Relaxed surfaces of MnGaSn (I4/mmm)

Miller indices refer to the conventional cell with roughly a = 4.1 Å, c = 12.4 Å. A slab's termination, or an adsorbate's site, needn't be the most stable one. Unless it was free, the lattice is the bulk crystal's, which may come from another functional.

A (001) slab with Sn4 beyond the crystal's formula (4 Ga, 4 Mn and 8 Sn atoms), relaxed in r2SCAN:
16
Lattice="4.2567 0 0 0 4.2567 0 0 0 29.7596" pbc="T T F"
Sn 0 0 6.925
Sn 2.128 2.128 7.333
Sn 0 0 9.849
Ga 2.128 2.128 10.105
Mn 2.128 0 11.757
Mn 0 2.128 11.757
Ga 2.128 2.128 13.393
Sn 0 0 13.64
Sn 2.128 2.128 16.12
Ga 0 0 16.366
Mn 2.128 0 18.003
Mn 0 2.128 18.003
Ga 0 0 19.654
Sn 2.128 2.128 19.91
Sn 0 0 22.426
Sn 2.128 2.128 22.834

A (001) slab with Ga2Sn6 beyond the crystal's formula (10 Ga, 8 Mn and 14 Sn atoms), relaxed in r2SCAN:
32
Lattice="4.2567 0 0 0 8.5134 0 0 0 29.7596" pbc="T T F"
Sn 0 8.512 6.922
Ga 0 4.254 7.112
Sn 2.128 2.273 7.287
Sn 2.128 6.237 7.295
Sn 0 -0.001 9.833
Sn 0 4.258 9.886
Ga 2.128 2.143 10.072
Ga 2.128 6.371 10.079
Mn 2.128 0.001 11.747
Mn 0 2.115 11.758
Mn 2.128 4.254 11.787
Mn 0 6.399 11.764
Ga 2.128 2.124 13.395
Ga 2.128 6.389 13.397
Sn 0 0 13.649
Sn 0 4.258 13.649
Sn 2.128 2.132 16.13
Sn 2.128 6.39 16.13
Ga 0 0.001 16.382
Ga 0 4.266 16.383
Mn 0 2.136 17.992
Mn 2.128 4.276 18.021
Mn 0 6.389 18.032
Mn 2.128 8.504 18.015
Ga 0 0.019 19.7
Ga 0 4.247 19.707
Sn 2.128 2.132 19.893
Sn 2.128 6.391 19.945
Sn 0 0.154 22.483
Sn 0 4.118 22.492
Ga 2.128 2.138 22.667
Sn 2.128 6.392 22.857

A (001) slab (4 Ga, 4 Mn and 4 Sn atoms), relaxed in r2SCAN:
12
Lattice="4.2567 0 0 0 4.2567 0 0 0 24.3027" pbc="T T F"
Sn 0 0 6.924
Ga 2.128 2.128 7.427
Mn 2.128 0 9.011
Mn 0 2.128 9.011
Ga 2.128 2.128 10.67
Sn 0 0 10.914
Sn 2.128 2.128 13.388
Ga 0 0 13.633
Mn 2.128 0 15.292
Mn 0 2.128 15.291
Ga 0 0 16.876
Sn 2.128 2.128 17.379

A (001) slab with Ga4Sn6 beyond the crystal's formula (12 Ga, 8 Mn and 14 Sn atoms), relaxed in r2SCAN:
34
Lattice="4.2567 0 0 0 8.5134 0 0 0 36.8166" pbc="T T F"
Sn 0 2.035 8.925
Ga 2.128 2.054 10.698
Ga 2.128 6.296 10.708
Sn 0 4.38 10.829
Sn 0 8.21 10.817
Sn 2.128 2.024 13.386
Sn 2.128 6.285 13.442
Ga 0 4.147 13.598
Ga 0 8.42 13.584
Mn 0 2.024 15.283
Mn 2.128 4.14 15.296
Mn 0 6.289 15.299
Mn 2.128 8.427 15.293
Ga 0 4.149 16.926
Ga 0 8.417 16.935
Sn 2.128 2.025 17.188
Sn 2.128 6.283 17.178
Sn 0 4.153 19.659
Sn 0 8.412 19.65
Ga 2.128 2.021 19.903
Ga 2.128 6.289 19.911
Mn 0 2.008 21.544
Mn 2.128 4.15 21.538
Mn 0 6.296 21.543
Mn 2.128 8.412 21.556
Ga 2.128 6.289 23.243
Ga 2.128 2.016 23.252
Sn 0 4.148 23.396
Sn 0 8.41 23.452
Sn 2.128 2.228 26.02
Sn 2.128 6.059 26.011
Ga 0 4.145 26.13
Ga 0 8.405 26.14
Sn 2.128 8.396 27.913
